Relaxed structures: Pbam Ca2SnO4(010) on I4/mmm K2HgO2(001)

5 cells of Ca2SnO4(010) on 6 of K2HgO2(001), with [102] along [2-10]; the film is strained by −0.9% and −4.2% in the plane and +2.8% along its normal. The learned potential PET-MAD placed the film on the substrate, for up to three pairs of terminations. DFT then relaxed up to 6 Å on each side of the interface, with the rest of the substrate held and the rest of the film rigid, and the same atoms of each slab alone.

The interface (40 Ca, 18 Hg, 36 K, 116 O and 20 Sn atoms), relaxed in r2SCAN+rVV10:
230
Lattice="3.856 7.7119 0 -7.7119 7.7119 0 0 0 53.76" pbc="T T F"
K -1.921 1.931 7.302
K -5.777 5.787 7.302
K -1.921 5.787 7.302
K 1.935 5.787 7.302
K -5.777 9.643 7.302
K -1.921 9.643 7.302
O -3.848 3.859 7.723
O 0.008 3.859 7.723
O -7.704 7.715 7.723
O -3.848 7.715 7.723
O 0.008 7.715 7.723
O -3.848 11.571 7.723
Hg -3.852 3.859 9.697
Hg 0.004 3.859 9.697
Hg -7.708 7.715 9.697
Hg -3.852 7.715 9.697
Hg 0.004 7.715 9.697
Hg -3.852 11.571 9.697
O -0.005 3.855 11.668
O -3.861 7.711 11.668
O -0.005 7.711 11.668
O 3.851 7.711 11.668
O -3.861 11.567 11.668
O -0.005 11.567 11.668
K -1.928 1.928 12.053
K -5.784 5.784 12.053
K -1.928 5.784 12.053
K 1.928 5.784 12.053
K -5.784 9.64 12.053
K -1.928 9.64 12.053
K 0 0 14.293
K -3.856 3.856 14.293
K 0 3.856 14.293
K -3.856 7.712 14.293
K 0 7.712 14.293
K -3.856 11.568 14.293
O -1.928 1.928 14.684
O -5.784 5.784 14.684
O -1.928 5.784 14.684
O 1.928 5.784 14.684
O -5.784 9.64 14.684
O -1.928 9.64 14.684
Hg -1.928 1.928 16.67
Hg -5.784 5.784 16.67
Hg -1.928 5.784 16.67
Hg 1.928 5.784 16.67
Hg -5.784 9.64 16.67
Hg -1.928 9.64 16.67
O -1.928 1.928 18.657
O -5.784 5.784 18.657
O -1.928 5.784 18.657
O 1.928 5.784 18.657
O -5.784 9.64 18.657
O -1.928 9.64 18.657
K 0 0 19.048
K -3.856 3.856 19.048
K 0 3.856 19.048
K -3.856 7.712 19.048
K 0 7.712 19.048
K -3.856 11.568 19.048
K -1.928 1.928 21.287
K -5.784 5.784 21.287
K -1.928 5.784 21.287
K 1.928 5.784 21.287
K -5.784 9.64 21.287
K -1.928 9.64 21.287
O -3.829 7.73 21.41
O -3.869 11.57 21.483
O -3.832 3.836 21.613
O -0.002 0.014 21.787
O 0 3.885 22.068
O -0.063 7.729 22.185
Hg -3.822 7.694 23.361
Hg -3.751 11.652 23.437
Hg -0.191 11.302 23.572
Hg -7.516 7.856 23.748
Hg -0.039 4 24.047
Hg -0.336 7.585 24.154
O -3.919 7.617 25.28
O -3.7 11.741 25.377
K -5.602 5.739 25.481
K -5.497 9.856 25.518
O -0.409 11.118 25.509
O -7.283 7.928 25.73
K 2.478 6.037 26.016
O 0.002 3.997 26.057
O -0.579 7.428 26.134
K -1.863 1.889 26.213
K -2.497 5.417 26.295
K -2.679 9.44 26.397
Ca 0.201 5.845 27.842
O -4.963 9.356 27.949
O 2.06 4.715 28.046
O -4.324 6.132 27.952
O 1.489 7.674 27.986
O 0.564 10.733 28.016
Ca -6.036 7.475 28.059
Ca -0.367 8.757 28.136
Ca 0.952 2.898 28.165
Ca -1.26 11.869 28.181
O -1.576 5.208 29.192
O -2.358 8.275 29.195
O -3.091 11.329 29.331
O -0.747 2.089 29.359
O -3.794 14.414 29.397
Sn -3.27 6.414 29.708
Sn -2.426 3.309 29.789
Sn 2.229 7.916 29.819
Sn -4.028 9.502 29.757
Sn -4.758 12.588 29.81
O -4.078 4.54 30.281
O -4.871 7.655 30.254
O 0.568 9.142 30.314
O -5.636 10.734 30.324
O 1.343 6.108 30.369
Ca 0.296 2.415 31.618
Ca -0.473 5.516 31.552
O -2.483 6.604 31.589
Ca -6.636 7.036 31.596
Ca -1.255 8.584 31.572
O -3.245 9.67 31.642
Ca -2.025 11.663 31.597
O -1.692 3.534 31.656
O 2.948 8.147 31.705
O -4.003 12.755 31.695
O 0.987 4.285 32.858
Ca -3.169 4.738 32.944
O -5.163 5.823 32.857
O 0.208 7.37 32.856
Ca -3.937 7.813 32.943
O -5.932 8.905 32.862
O -0.546 10.453 32.853
Ca 2.215 6.269 32.952
Ca 1.445 9.352 32.957
Ca -4.718 10.896 32.953
O -0.619 2.228 34.287
O -1.39 5.313 34.287
O -2.162 8.398 34.287
O -2.933 11.482 34.287
O -3.704 14.567 34.287
Sn 0.266 4.09 34.743
Sn -0.505 7.174 34.743
Sn -6.674 8.717 34.743
Sn -1.276 10.259 34.743
Sn -2.047 13.344 34.743
O -4.247 4.41 35.199
O 1.151 5.953 35.199
O -5.019 7.495 35.199
O 0.38 9.037 35.199
O -5.79 10.58 35.199
Ca -1.689 1.92 36.53
Ca -2.46 5.005 36.53
Ca 2.938 6.547 36.53
Ca -3.232 8.089 36.53
Ca -4.003 11.174 36.53
O 0.314 0.825 36.642
O -0.457 3.909 36.642
O -1.229 6.994 36.642
O -2 10.079 36.642
O -2.771 13.164 36.642
O 2.242 4.681 37.819
O -3.927 6.224 37.819
O 1.471 7.766 37.819
O -4.698 9.308 37.819
O 0.7 10.851 37.819
Ca 1.01 2.691 37.93
Ca 0.239 5.776 37.93
Ca -5.931 7.318 37.93
Ca -0.532 8.861 37.93
Ca -1.304 11.946 37.93
O -0.776 2.097 39.262
O -1.547 5.182 39.262
O -2.318 8.267 39.262
O -3.09 11.351 39.262
O -3.861 14.436 39.262
Sn -2.432 3.32 39.718
Sn -3.203 6.405 39.718
Sn 2.195 7.947 39.718
Sn -3.974 9.489 39.718
Sn -4.746 12.574 39.718
O -4.089 4.542 40.175
O 1.31 6.084 40.175
O -4.86 7.627 40.175
O 0.538 9.169 40.175
O -5.631 10.711 40.175
Ca 0.293 2.404 41.505
Ca -0.478 5.489 41.505
Ca -6.648 7.031 41.505
Ca -1.25 8.574 41.505
Ca -2.021 11.658 41.505
O -1.703 3.505 41.6
O -2.474 6.589 41.6
O 2.924 8.132 41.6
O -3.246 9.674 41.6
O -4.017 12.759 41.6
O 0.998 4.276 42.794
O -5.171 5.819 42.794
O 0.227 7.361 42.794
O -5.943 8.903 42.794
O -0.544 10.446 42.794
Ca -3.181 4.72 42.864
Ca 2.217 6.262 42.864
Ca -3.953 7.804 42.864
Ca 1.446 9.347 42.864
Ca -4.724 10.889 42.864
O -0.598 2.235 44.15
O -1.369 5.32 44.15
O -2.14 8.405 44.15
O -2.912 11.489 44.15
O -3.683 14.574 44.15
Sn 0.275 4.09 44.695
Sn -0.496 7.175 44.695
Sn -6.666 8.718 44.695
Sn -1.267 10.26 44.695
Sn -2.039 13.345 44.695
O -4.209 4.408 45.114
O 1.189 5.95 45.114
O -4.98 7.493 45.114
O 0.418 9.035 45.114
O -5.752 10.578 45.114
Ca -1.618 1.988 46.273
Ca -2.389 5.073 46.273
Ca 3.01 6.616 46.273
Ca -3.16 8.158 46.273
Ca -3.931 11.243 46.273
O 0.119 0.786 46.478
O -0.653 3.87 46.478
O -1.424 6.955 46.478
O -2.195 10.04 46.478
O -2.966 13.125 46.478

The strained slab of Pbam Ca2SnO4(010) alone (40 Ca, 80 O and 20 Sn atoms), relaxed in r2SCAN+rVV10:
140
Lattice="3.856 7.7119 0 -7.7119 7.7119 0 0 0 32" pbc="T T F"
O 2.042 4.651 6.741
O -4.128 6.194 6.74
O 1.27 7.736 6.741
O -4.899 9.278 6.741
O 0.499 10.821 6.741
Ca 1.078 2.768 6.965
Ca 0.307 5.853 6.965
Ca -5.863 7.395 6.965
Ca -0.465 8.938 6.965
Ca -1.236 12.023 6.965
O -0.749 2.1 8.104
O -1.519 5.185 8.104
O -2.291 8.269 8.104
O -3.062 11.354 8.104
O -3.833 14.439 8.104
Sn -2.428 3.328 8.524
Sn -3.199 6.413 8.524
Sn 2.199 7.955 8.524
Sn -3.97 9.498 8.524
Sn -4.741 12.582 8.524
O -4.074 4.558 9.071
O 1.325 6.101 9.071
O -4.845 7.643 9.071
O 0.554 9.186 9.071
O -5.616 10.728 9.071
Ca 0.289 2.418 10.372
O -1.704 3.516 10.427
Ca -0.482 5.503 10.371
O -2.475 6.601 10.427
Ca -6.652 7.046 10.371
O 2.924 8.143 10.427
Ca -1.254 8.588 10.371
O -3.246 9.686 10.427
Ca -2.025 11.673 10.372
O -4.017 12.771 10.427
O 0.992 4.285 11.629
O -5.177 5.827 11.629
O 0.221 7.369 11.629
O -5.948 8.912 11.629
O -0.55 10.454 11.629
Ca -3.177 4.733 11.716
Ca 2.221 6.275 11.716
Ca -3.948 7.817 11.716
Ca 1.45 9.36 11.717
Ca -4.72 10.902 11.716
O -0.621 2.23 13.058
O -1.393 5.315 13.058
O -2.164 8.4 13.058
O -2.935 11.484 13.058
O -3.706 14.569 13.058
Sn 0.264 4.092 13.514
Sn -0.507 7.176 13.514
Sn -6.677 8.719 13.514
Sn -1.278 10.261 13.514
Sn -2.05 13.346 13.514
O -4.25 4.412 13.97
O 1.149 5.955 13.97
O -5.021 7.497 13.97
O 0.378 9.04 13.97
O -5.792 10.582 13.97
Ca -1.691 1.922 15.302
Ca -2.463 5.007 15.302
Ca 2.936 6.549 15.302
Ca -3.234 8.091 15.302
Ca -4.005 11.176 15.302
O 0.311 0.827 15.413
O -0.46 3.911 15.413
O -1.231 6.996 15.413
O -2.002 10.081 15.413
O -2.773 13.166 15.413
O 2.24 4.683 16.59
O -3.929 6.226 16.59
O 1.469 7.768 16.59
O -4.7 9.31 16.59
O 0.698 10.853 16.59
Ca 1.008 2.693 16.701
Ca 0.236 5.778 16.701
Ca -5.933 7.32 16.701
Ca -0.535 8.863 16.701
Ca -1.306 11.948 16.701
O -0.778 2.099 18.033
O -1.55 5.184 18.033
O -2.321 8.269 18.033
O -3.092 11.354 18.033
O -3.863 14.438 18.033
Sn -2.434 3.322 18.489
Sn -3.205 6.407 18.489
Sn 2.193 7.949 18.489
Sn -3.977 9.491 18.489
Sn -4.748 12.576 18.489
O -4.091 4.544 18.946
O 1.307 6.086 18.946
O -4.862 7.629 18.946
O 0.536 9.171 18.946
O -5.633 10.713 18.946
Ca 0.291 2.406 20.276
Ca -0.481 5.491 20.276
Ca -6.65 7.033 20.276
Ca -1.252 8.576 20.276
Ca -2.023 11.66 20.276
O -1.706 3.507 20.371
O -2.477 6.591 20.371
O 2.922 8.134 20.371
O -3.248 9.676 20.371
O -4.019 12.761 20.371
O 0.996 4.278 21.566
Ca -3.184 4.722 21.636
O -5.174 5.821 21.566
Ca 2.215 6.264 21.636
O 0.225 7.363 21.566
Ca -3.955 7.806 21.636
O -5.945 8.905 21.566
Ca 1.443 9.349 21.636
O -0.547 10.448 21.566
Ca -4.726 10.891 21.636
O -0.6 2.237 22.921
O -1.371 5.322 22.921
O -2.143 8.407 22.921
O -2.914 11.491 22.921
O -3.685 14.576 22.921
Sn 0.273 4.092 23.466
Sn -0.498 7.177 23.466
Sn -6.668 8.72 23.466
Sn -1.27 10.262 23.466
Sn -2.041 13.347 23.466
O -4.211 4.41 23.885
O 1.187 5.952 23.885
O -4.983 7.495 23.885
O 0.416 9.037 23.885
O -5.754 10.58 23.885
Ca -1.62 1.99 25.045
Ca -2.391 5.075 25.045
Ca 3.007 6.618 25.045
Ca -3.162 8.16 25.045
Ca -3.933 11.245 25.045
O 0.116 0.788 25.25
O -0.655 3.872 25.25
O -1.426 6.957 25.25
O -2.197 10.042 25.25
O -2.968 13.127 25.25

The interface (40 Ca, 18 Hg, 36 K, 116 O and 20 Sn atoms), relaxed in r2SCAN+rVV10:
230
Lattice="3.856 7.7119 0 -7.7119 7.7119 0 0 0 53.76" pbc="T T F"
K -1.921 1.931 7.137
K -5.777 5.787 7.137
K -1.921 5.787 7.137
K 1.935 5.787 7.137
K -5.777 9.643 7.137
K -1.921 9.643 7.137
O -3.848 3.859 7.558
O 0.008 3.859 7.558
O -7.704 7.715 7.558
O -3.848 7.715 7.558
O 0.008 7.715 7.558
O -3.848 11.571 7.558
Hg -3.852 3.859 9.533
Hg 0.004 3.859 9.533
Hg -7.708 7.715 9.533
Hg -3.852 7.715 9.533
Hg 0.004 7.715 9.533
Hg -3.852 11.571 9.533
O -0.005 3.855 11.504
O -3.861 7.711 11.504
O -0.005 7.711 11.504
O 3.851 7.711 11.504
O -3.861 11.567 11.504
O -0.005 11.567 11.504
K -1.928 1.928 11.889
K -5.784 5.784 11.889
K -1.928 5.784 11.889
K 1.928 5.784 11.889
K -5.784 9.64 11.889
K -1.928 9.64 11.889
K 0 0 14.128
K -3.856 3.856 14.128
K 0 3.856 14.128
K -3.856 7.712 14.128
K 0 7.712 14.128
K -3.856 11.568 14.128
O -1.928 1.928 14.52
O -5.784 5.784 14.52
O -1.928 5.784 14.52
O 1.928 5.784 14.52
O -5.784 9.64 14.52
O -1.928 9.64 14.52
Hg -1.928 1.928 16.506
Hg -5.784 5.784 16.506
Hg -1.928 5.784 16.506
Hg 1.928 5.784 16.506
Hg -5.784 9.64 16.506
Hg -1.928 9.64 16.506
O -1.928 1.928 18.492
O -5.784 5.784 18.492
O -1.928 5.784 18.492
O 1.928 5.784 18.492
O -5.784 9.64 18.492
O -1.928 9.64 18.492
K 0 0 18.883
K -3.856 3.856 18.883
K 0 3.856 18.883
K -3.856 7.712 18.883
K 0 7.712 18.883
K -3.856 11.568 18.883
K -1.928 1.928 21.122
K -5.784 5.784 21.122
K -1.928 5.784 21.122
K 1.928 5.784 21.122
K -5.784 9.64 21.122
K -1.928 9.64 21.122
O -3.846 3.857 21.309
O -3.879 7.699 21.313
O 0.009 7.705 21.447
O -3.845 11.586 21.662
O -0.012 3.843 21.831
O -7.695 7.708 21.809
Hg -3.837 7.8 23.265
Hg -0.066 11.574 23.261
Hg -0.107 7.576 23.408
Hg -3.686 11.758 23.626
Hg -0.068 3.698 23.804
Hg -7.563 7.711 23.786
O -3.74 7.918 25.196
O -0.124 11.561 25.197
O -0.23 7.485 25.364
K -1.879 9.684 25.511
O -3.537 11.839 25.6
K -2.203 5.668 25.651
O -0.133 3.624 25.8
O -7.457 7.717 25.77
K 1.484 9.484 25.844
K 1.817 5.733 25.91
K -5.482 9.753 26.005
K -5.232 6.071 26.134
Ca -0.658 2.821 28.047
Ca -3.216 11.924 27.966
Ca -3.901 15.102 28.037
O -2.578 3.868 28.22
O -3.43 6.868 28.203
O 1.988 8.548 28.207
O -4.227 9.976 28.233
O -5.006 13.116 28.255
Ca -2.386 8.817 28.411
Ca -1.526 5.796 28.474
O -2.276 13.84 29.22
O -6.868 9.252 29.295
O -1.492 10.775 29.262
O 0.136 4.613 29.39
Ca -4.107 5.031 29.44
O -0.65 7.719 29.382
Ca 1.38 6.664 29.516
Ca -4.896 8.108 29.476
Ca 0.626 9.752 29.463
Ca -5.581 11.244 29.542
O -2.232 5.657 30.797
O 3.138 7.198 30.832
O -3.017 8.719 30.776
O -3.806 11.81 30.835
O -1.485 2.576 30.861
Sn 0.159 1.342 31.226
Sn -2.147 10.607 31.219
Sn -2.933 13.673 31.187
Sn -0.582 4.417 31.289
Sn -1.343 7.526 31.297
O -5.88 7.817 31.643
O -1.252 12.469 31.636
O 1.068 3.186 31.725
O 0.29 6.292 31.745
O -0.492 9.401 31.703
Ca -3.337 5.326 33.016
Ca -4.109 8.416 33.015
Ca 1.311 9.953 33.042
Ca -4.852 11.502 33.047
O -0.533 1.151 33.143
Ca 2.097 6.87 33.052
O -2.854 10.399 33.124
O -3.608 13.492 33.12
O -1.327 4.248 33.167
O -2.106 7.324 33.157
O 1.38 5.008 34.312
O -4.789 6.551 34.312
O 0.609 8.093 34.312
O -5.561 9.635 34.312
O -0.162 11.178 34.312
Ca 0.148 3.018 34.423
Ca -0.624 6.103 34.423
Ca -6.793 7.645 34.423
Ca -1.395 9.188 34.423
Ca -2.166 12.273 34.423
O -1.638 2.424 35.755
O -2.41 5.509 35.755
O 2.989 7.051 35.755
O -3.181 8.594 35.755
O -3.952 11.678 35.755
Sn -3.294 3.647 36.211
Sn 2.104 5.189 36.211
Sn -4.065 6.732 36.211
Sn 1.333 8.274 36.211
Sn -4.837 9.816 36.211
O 1.218 3.326 36.668
O 0.447 6.411 36.668
O -5.722 7.954 36.668
O -0.324 9.496 36.668
O -1.095 12.581 36.668
Ca -0.569 2.731 37.998
Ca -1.341 5.816 37.998
Ca -2.112 8.901 37.998
Ca -2.883 11.985 37.998
Ca -3.654 15.07 37.998
O -2.569 3.829 38.11
O -3.341 6.913 38.11
O 2.058 8.456 38.11
O -4.112 9.998 38.11
O -4.883 13.083 38.11
O 0.128 4.6 39.288
O -6.041 6.143 39.288
O -0.643 7.685 39.288
O -6.812 9.227 39.288
O -1.414 10.77 39.288
Ca -4.041 5.045 39.398
Ca 1.357 6.588 39.398
Ca -4.812 8.13 39.398
Ca 0.586 9.672 39.398
Ca -5.583 11.215 39.398
O -1.481 2.555 40.73
O -2.253 5.64 40.73
O 3.146 7.182 40.73
O -3.024 8.725 40.73
O -3.795 11.809 40.73
Sn 0.175 1.332 41.186
Sn -0.596 4.417 41.186
Sn -1.367 7.501 41.186
Sn -2.139 10.586 41.186
Sn -2.91 13.671 41.186
O 1.062 3.194 41.605
O 0.291 6.278 41.605
O -5.878 7.821 41.605
O -0.48 9.363 41.605
O -1.251 12.448 41.605
Ca -3.326 5.321 42.907
Ca 2.073 6.864 42.907
Ca -4.097 8.406 42.907
Ca 1.302 9.949 42.907
Ca -4.868 11.491 42.907
O -0.549 1.143 43.088
O -1.32 4.228 43.088
O -2.091 7.313 43.088
O -2.862 10.398 43.088
O -3.633 13.482 43.088
O 1.362 5 44.177
O -4.808 6.542 44.177
O 0.591 8.085 44.177
O -5.579 9.627 44.177
O -0.18 11.169 44.177
Ca 0.139 3.014 44.426
Ca -0.633 6.098 44.426
Ca -6.802 7.641 44.426
Ca -1.404 9.183 44.426
Ca -2.175 12.268 44.426
O -1.623 2.427 45.707
O -2.394 5.511 45.707
O 3.004 7.054 45.707
O -3.165 8.596 45.707
O -3.936 11.681 45.707
Sn -3.274 3.654 46.03
Sn 2.125 5.196 46.03
Sn -4.045 6.738 46.03
Sn 1.353 8.281 46.03
Sn -4.816 9.823 46.03
O 1.402 3.376 46.636
O -4.768 4.919 46.636
O 0.63 6.461 46.636
O -5.539 8.003 46.636
O -0.141 9.546 46.636

The strained slab of Pbam Ca2SnO4(010) alone (40 Ca, 80 O and 20 Sn atoms), relaxed in r2SCAN+rVV10:
140
Lattice="3.856 7.7119 0 -7.7119 7.7119 0 0 0 32" pbc="T T F"
Ca -0.79 2.707 6.824
O -2.609 3.864 6.81
Ca -1.561 5.792 6.825
O -3.381 6.949 6.81
O 2.018 8.491 6.81
Ca -2.332 8.877 6.824
O -4.152 10.034 6.81
Ca -3.103 11.961 6.824
O -4.923 13.118 6.81
Ca -3.875 15.046 6.825
O 0.102 4.613 7.891
O -6.068 6.156 7.891
O -0.67 7.698 7.891
O -6.839 9.241 7.891
O -1.441 10.783 7.89
Ca -4.051 5.076 8.03
Ca 1.347 6.619 8.03
Ca -4.822 8.161 8.03
Ca 0.576 9.704 8.03
Ca -5.593 11.246 8.031
O -1.46 2.567 9.364
O -2.231 5.652 9.364
O 3.167 7.194 9.364
O -3.003 8.736 9.364
O -3.774 11.821 9.364
Sn 0.189 1.344 9.814
Sn -0.582 4.428 9.814
Sn -1.353 7.513 9.814
Sn -2.125 10.598 9.814
Sn -2.896 13.683 9.814
O 1.073 3.206 10.263
O 0.302 6.291 10.263
O -5.867 7.833 10.263
O -0.469 9.376 10.263
O -1.24 12.46 10.263
Ca -3.309 5.33 11.594
Ca 2.089 6.872 11.594
Ca -4.08 8.415 11.594
Ca 1.318 9.957 11.594
Ca -4.851 11.499 11.594
O -0.535 1.153 11.707
O -1.306 4.238 11.707
O -2.077 7.323 11.707
O -2.848 10.407 11.707
O -3.619 13.492 11.707
O 1.395 5.01 12.874
O -4.775 6.552 12.874
O 0.623 8.095 12.874
O -5.546 9.637 12.874
O -0.148 11.179 12.874
Ca 0.162 3.02 12.985
Ca -0.609 6.105 12.985
Ca -6.779 7.647 12.985
Ca -1.38 9.189 12.985
Ca -2.151 12.274 12.985
O -1.624 2.426 14.317
O -2.395 5.511 14.317
O 3.003 7.053 14.317
O -3.166 8.595 14.317
O -3.938 11.68 14.317
Sn -3.28 3.648 14.773
Sn 2.118 5.191 14.773
Sn -4.051 6.733 14.773
Sn 1.347 8.276 14.773
Sn -4.822 9.818 14.773
O 1.233 3.328 15.23
O 0.462 6.413 15.23
O -5.708 7.955 15.23
O -0.309 9.498 15.23
O -1.081 12.582 15.23
Ca -0.555 2.733 16.56
Ca -1.326 5.817 16.56
Ca -2.097 8.902 16.56
Ca -2.869 11.987 16.56
Ca -3.64 15.072 16.56
O -2.555 3.83 16.671
O -3.326 6.915 16.671
O 2.072 8.457 16.671
O -4.097 10 16.671
O -4.869 13.085 16.671
O 0.143 4.602 17.85
O -6.027 6.144 17.85
O -0.628 7.687 17.85
O -6.798 9.229 17.85
O -1.399 10.771 17.85
Ca -4.026 5.047 17.959
Ca 1.372 6.589 17.959
Ca -4.798 8.132 17.959
Ca 0.601 9.674 17.959
Ca -5.569 11.217 17.959
O -1.467 2.557 19.291
O -2.238 5.641 19.291
O 3.16 7.184 19.291
O -3.009 8.726 19.291
O -3.781 11.811 19.291
Sn 0.19 1.333 19.748
Sn -0.582 4.418 19.748
Sn -1.353 7.503 19.748
Sn -2.124 10.588 19.748
Sn -2.895 13.673 19.748
O 1.077 3.195 20.167
O 0.306 6.28 20.167
O -5.864 7.823 20.167
O -0.465 9.365 20.167
O -1.237 12.45 20.167
Ca -3.311 5.323 21.468
Ca 2.087 6.865 21.468
Ca -4.082 8.408 21.468
Ca 1.316 9.95 21.468
Ca -4.853 11.493 21.468
O -0.534 1.145 21.65
O -1.305 4.23 21.65
O -2.076 7.315 21.65
O -2.848 10.399 21.65
O -3.619 13.484 21.65
O 1.376 5.001 22.739
O -4.793 6.544 22.739
O 0.605 8.086 22.739
O -5.564 9.629 22.739
O -0.166 11.171 22.739
Ca 0.153 3.015 22.988
Ca -0.618 6.1 22.988
Ca -6.788 7.642 22.988
Ca -1.389 9.185 22.988
Ca -2.161 12.27 22.988
O -1.608 2.428 24.269
O -2.38 5.513 24.269
O 3.019 7.055 24.269
O -3.151 8.598 24.269
O -3.922 11.683 24.269
Sn -3.259 3.655 24.592
Sn 2.139 5.198 24.592
Sn -4.03 6.74 24.592
Sn 1.368 8.282 24.592
Sn -4.802 9.825 24.592
O 1.416 3.378 25.197
O -4.753 4.92 25.197
O 0.645 6.463 25.197
O -5.525 8.005 25.197
O -0.126 9.547 25.197

The interface (40 Ca, 18 Hg, 36 K, 116 O and 20 Sn atoms), relaxed in r2SCAN+rVV10:
230
Lattice="3.856 7.7119 0 -7.7119 7.7119 0 0 0 53.76" pbc="T T F"
K -1.921 1.931 7.218
K -5.777 5.787 7.218
K -1.921 5.787 7.218
K 1.935 5.787 7.218
K -5.777 9.643 7.218
K -1.921 9.643 7.218
O -3.848 3.859 7.639
O 0.008 3.859 7.639
O -7.704 7.715 7.639
O -3.848 7.715 7.639
O 0.008 7.715 7.639
O -3.848 11.571 7.639
Hg -3.852 3.859 9.614
Hg 0.004 3.859 9.614
Hg -7.708 7.715 9.614
Hg -3.852 7.715 9.614
Hg 0.004 7.715 9.614
Hg -3.852 11.571 9.614
O -0.005 3.855 11.585
O -3.861 7.711 11.585
O -0.005 7.711 11.585
O 3.851 7.711 11.585
O -3.861 11.567 11.585
O -0.005 11.567 11.585
K -1.928 1.928 11.97
K -5.784 5.784 11.97
K -1.928 5.784 11.97
K 1.928 5.784 11.97
K -5.784 9.64 11.97
K -1.928 9.64 11.97
K 0 0 14.209
K -3.856 3.856 14.209
K 0 3.856 14.209
K -3.856 7.712 14.209
K 0 7.712 14.209
K -3.856 11.568 14.209
O -1.928 1.928 14.601
O -5.784 5.784 14.601
O -1.928 5.784 14.601
O 1.928 5.784 14.601
O -5.784 9.64 14.601
O -1.928 9.64 14.601
Hg -1.928 1.928 16.587
Hg -5.784 5.784 16.587
Hg -1.928 5.784 16.587
Hg 1.928 5.784 16.587
Hg -5.784 9.64 16.587
Hg -1.928 9.64 16.587
O -1.928 1.928 18.573
O -5.784 5.784 18.573
O -1.928 5.784 18.573
O 1.928 5.784 18.573
O -5.784 9.64 18.573
O -1.928 9.64 18.573
K 0 0 18.964
K -3.856 3.856 18.964
K 0 3.856 18.964
K -3.856 7.712 18.964
K 0 7.712 18.964
K -3.856 11.568 18.964
K -1.928 1.928 21.203
K -5.784 5.784 21.203
K -1.928 5.784 21.203
K 1.928 5.784 21.203
K -5.784 9.64 21.203
K -1.928 9.64 21.203
O 3.827 7.713 21.379
O -3.805 11.584 21.368
O -0.031 3.867 21.479
O -3.803 7.713 21.46
O 0.058 7.815 22.293
O -3.824 3.957 22.375
Hg -7.687 7.713 23.335
Hg -3.834 11.499 23.325
Hg -3.853 7.535 23.434
Hg 0.014 3.993 23.451
Hg 0.071 8.091 24.248
Hg -0.185 11.654 24.341
O -3.93 11.403 25.247
O -7.641 7.719 25.267
O 0.083 4.13 25.396
O -3.913 7.372 25.372
K -5.625 9.444 25.617
K 2.14 5.768 25.727
K -1.288 2.014 26.08
K -1.735 5.979 26.244
K -2.529 13.358 26.195
O 0.013 8.187 26.283
K -2.371 9.551 26.333
O -0.6 11.612 26.326
O -2.458 2.7 28.145
O 2.094 7.233 28.092
O -4.165 8.983 28.104
O -4.971 11.986 28.083
O -3.284 5.939 28.187
Sn 0.481 8.563 28.362
Sn -0.208 11.699 28.353
Sn -4.842 7.115 28.683
Sn 1.238 5.516 28.771
O -1.136 9.837 28.797
Sn -5.683 10.19 28.777
O -1.91 12.996 28.815
O -0.406 6.696 28.886
O -6.548 8.325 28.89
O 0.384 3.657 29.063
Ca 3.238 7.735 30.226
Ca -2.848 9.286 30.237
Ca -3.623 12.381 30.237
Ca -1.448 3.058 30.263
Ca -2.149 6.16 30.275
O -3.437 4.187 30.352
O 1.191 8.74 30.352
O -4.135 7.328 30.532
O 2.058 5.711 30.57
O -4.864 10.379 30.567
O 0.095 1.867 31.574
O -0.677 4.968 31.582
O -1.456 8.055 31.58
O -2.215 11.135 31.573
O -2.975 14.219 31.572
Ca -4.816 5.394 31.737
Ca -0.202 10.036 31.66
Ca 1.321 3.872 31.801
Ca 0.556 6.984 31.757
Ca -5.601 8.498 31.812
O -2.282 2.911 33.018
O -3.051 5.993 33.047
O 2.347 7.545 33.056
O -3.825 9.083 33.082
O -4.594 12.168 33.076
Sn -0.624 1.688 33.482
Sn -1.395 4.773 33.482
Sn -2.167 7.857 33.482
Sn -2.938 10.942 33.482
Sn -3.709 14.027 33.482
O 0.261 3.551 33.938
O -0.511 6.636 33.938
O -6.68 8.178 33.938
O -1.282 9.721 33.938
O -2.053 12.805 33.938
Ca 2.048 4.145 35.269
Ca -4.122 5.688 35.269
Ca 1.276 7.23 35.269
Ca -4.893 8.773 35.269
Ca 0.505 10.315 35.269
O -1.348 1.508 35.381
O -2.119 4.593 35.381
O -2.89 7.677 35.381
O -3.661 10.762 35.381
O -4.433 13.847 35.381
O 0.581 5.364 36.557
O -5.589 6.907 36.557
O -0.19 8.449 36.557
O -6.36 9.992 36.557
O -0.962 11.534 36.557
Ca 0.12 0.29 36.669
Ca -0.652 3.374 36.669
Ca -1.423 6.459 36.669
Ca -2.194 9.544 36.669
Ca -2.965 12.629 36.669
O -2.438 2.78 38
O -3.209 5.865 38
O 2.189 7.407 38
O -3.98 8.95 38
O -4.751 12.035 38
Sn 1.305 5.545 38.456
Sn -4.865 7.088 38.456
Sn 0.533 8.63 38.456
Sn -5.636 10.172 38.456
Sn -0.238 11.715 38.456
O 0.419 3.683 38.914
O -0.352 6.767 38.914
O -6.521 8.31 38.914
O -1.123 9.852 38.914
O -1.894 12.937 38.914
Ca -1.369 3.087 40.244
Ca -2.14 6.172 40.244
Ca 3.258 7.714 40.244
Ca -2.911 9.257 40.244
Ca -3.682 12.341 40.244
O -3.369 4.185 40.355
O 2.03 5.727 40.355
O -4.14 7.27 40.355
O 1.258 8.812 40.355
O -4.911 10.354 40.355
O 0.1 1.871 41.533
O -0.671 4.956 41.533
O -1.442 8.041 41.533
O -2.213 11.126 41.533
O -2.984 14.211 41.533
Ca 1.329 3.859 41.643
Ca -4.84 5.402 41.643
Ca 0.558 6.944 41.643
Ca -5.611 8.486 41.643
Ca -0.213 10.029 41.643
O -2.276 2.903 42.964
O -3.047 5.988 42.964
O 2.351 7.53 42.964
O -3.819 9.072 42.964
O -4.59 12.157 42.964
Sn -0.621 1.681 43.426
Sn -1.392 4.765 43.426
Sn -2.163 7.85 43.426
Sn -2.934 10.935 43.426
Sn -3.705 14.02 43.426
O 0.261 3.544 43.858
O -0.51 6.628 43.858
O -6.68 8.171 43.858
O -1.282 9.713 43.858
O -2.053 12.798 43.858
Ca -4.099 5.659 45.204
Ca 1.299 7.202 45.204
Ca -4.87 8.744 45.204
Ca 0.528 10.286 45.204
Ca -5.641 11.829 45.204
O -1.309 1.496 45.345
O -2.08 4.581 45.345
O -2.851 7.666 45.345
O -3.622 10.751 45.345
O -4.394 13.836 45.345
Ca -0.421 3.405 46.439
O 0.627 5.331 46.422
Ca -1.192 6.49 46.439
O -5.543 6.873 46.422
Ca -7.362 8.032 46.439
O -0.145 8.415 46.422
Ca -1.963 9.575 46.439
O -6.314 9.958 46.422
O -0.916 11.5 46.422
Ca -2.734 12.659 46.439
